Relaxed surfaces of PAsIn2 (I-42d)

Miller indices refer to the conventional cell with roughly a = 6.0 Å, c = 12.0 Å. A slab's termination, or an adsorbate's site, needn't be the most stable one. Unless it was free, the lattice is the bulk crystal's, which may come from another functional.

A (110) slab (6 As, 12 In and 6 P atoms), relaxed in r2SCAN:
24
Lattice="7.3534 0 0 -2.4463 6.9346 0 0 0 25.0492" pbc="T T F"
As -2.375 6.874 6.93
P 2.496 3.444 7.012
In 0.288 2.431 7.665
In 2.698 5.86 7.709
In 3.58 2.618 9.185
In -1.295 6.177 9.26
P 3.591 0.058 9.359
As 6.039 3.536 9.395
P 7.281 0.053 11.403
As 2.387 3.513 11.41
In 2.397 6.161 11.47
In -0.098 2.619 11.577
In -1.321 6.086 13.473
As 3.61 0.046 13.639
In 3.62 2.694 13.579
P 6.058 3.52 13.646
As 7.263 0.069 15.654
P 2.368 3.525 15.69
In -0.072 2.709 15.789
In 2.356 6.085 15.864
In 3.922 2.392 17.34
In -0.936 5.899 17.384
P 1.273 6.911 18.037
As -1.152 3.406 18.119

A (102) slab (10 As, 20 In and 10 P atoms), relaxed in r2SCAN:
40
Lattice="6.007 0 0 0 16.984 0 0 0 22.9222" pbc="T T F"
As 3.091 2.116 6.932
As 3.061 14.844 6.922
P 3.081 6.39 7.046
P 3.052 10.625 7.036
In 1.828 4.288 7.633
In 1.76 -0.002 7.666
In 1.86 8.498 7.664
In 1.791 12.701 7.695
In 4.368 10.668 9.242
In 4.412 14.857 9.221
In 4.359 2.07 9.278
As 5.872 4.24 9.345
In 4.313 6.373 9.301
As 5.873 8.502 9.341
P 5.873 12.745 9.34
P 5.873 16.974 9.344
In 1.388 0.034 11.422
P 2.913 2.117 11.436
As 2.922 14.854 11.437
In 1.454 4.244 11.461
P 2.913 6.372 11.487
In 1.388 8.455 11.5
As 2.922 10.619 11.486
In 1.321 12.736 11.461
In 4.313 2.116 13.621
As 5.872 4.249 13.578
In 4.359 6.419 13.645
P 5.873 8.499 13.578
P 5.873 12.728 13.582
As 5.873 16.971 13.581
In 4.412 10.616 13.701
In 4.368 14.805 13.68
In 1.791 12.772 15.227
In 1.828 4.201 15.29
In 1.76 8.49 15.257
In 1.86 16.975 15.258
P 3.081 2.099 15.877
P 3.052 14.848 15.887
As 3.091 6.373 15.991
As 3.061 10.629 16

A (211) slab (8 As, 16 In and 8 P atoms), relaxed in r2SCAN with the first 12 atoms held:
32
Lattice="7.3534 0 0 -0.0072 11.2357 0 0 0 24.4429" pbc="T T F"
As 1.223 2.407 10.447
In 6.099 3.227 10.83
As 7.346 9.63 11.102
In 4.868 10.484 11.402
P 6.123 5.617 11.758
In 3.697 6.402 12.03
P 4.9 1.604 12.413
In 2.474 2.356 12.769
As 3.67 8.827 13.069
In 1.192 9.647 13.452
As 2.446 4.814 13.724
In 7.322 5.668 14.024
P 7.052 10.381 7.257
As 6.47 8.095 7.55
In 5.212 0.675 8.058
As 5.234 3.288 8.241
In 4.093 8.094 8.616
In 2.909 3.934 9.168
P 3.49 10.475 9.187
In 1.049 11.192 9.332
P 2.489 6.412 9.688
In 7.31 7.232 10.035
P 1.155 0.848 14.339
In 6.038 1.694 14.755
P 7.337 8.012 15.005
In 4.989 8.903 15.507
In 4.106 5.266 15.731
As 6.367 4.053 15.891
In 2.581 0.001 16.265
As 5.13 0.081 16.628
In 1.801 8.532 16.698
P 3.88 7.256 17.206

A (101) slab (12 As, 24 In and 12 P atoms), relaxed in r2SCAN with the first 22 atoms held:
48
Lattice="6.007 0 0 0 13.4241 0 0 0 30.456" pbc="T T F"
In 4.505 4.723 11.813
In 1.502 11.435 11.813
As 0 2.68 12.542
As 3.003 9.392 12.542
In 4.441 0.666 13.214
In 1.438 7.378 13.214
As 3.003 5.364 13.885
As 0 12.076 13.885
In 1.502 3.322 14.614
In 4.505 10.034 14.614
P 3.003 1.336 15.228
P 0 8.048 15.228
In 4.569 6.034 15.9
In 1.566 12.746 15.9
P 0 4.02 16.571
P 3.003 10.732 16.571
In 4.505 2.035 17.185
In 1.502 8.747 17.185
As 3.003 6.704 17.914
As 0 13.416 17.914
In 1.438 4.69 18.586
In 4.441 11.402 18.586
As 5.359 6.106 7.422
In 0.989 9.129 7.359
As 0.14 1.411 8.223
As 3.549 7.641 8.281
In 4.822 3.689 8.38
In 1.49 6.132 9.245
In 4.917 12.943 9.564
P 0.118 10.708 9.73
P 2.859 4.044 9.919
In 1.501 1.967 10.463
In 4.578 8.744 10.505
P 3.002 13.423 11.171
P 0.015 6.746 11.256
As 3 2.619 19.179
As 0.002 9.393 19.295
In 1.529 0.576 20.013
In 4.454 7.387 20.036
P 5.856 5.34 20.533
P 3.151 12.092 20.752
In 1.985 9.835 20.961
In 4.522 3.253 21.228
In 1.839 5.683 22.045
P 0.554 1.818 22.093
P 3.106 7.9 22.174
As 2.281 3.216 23.008
In 4.252 0.31 23.126
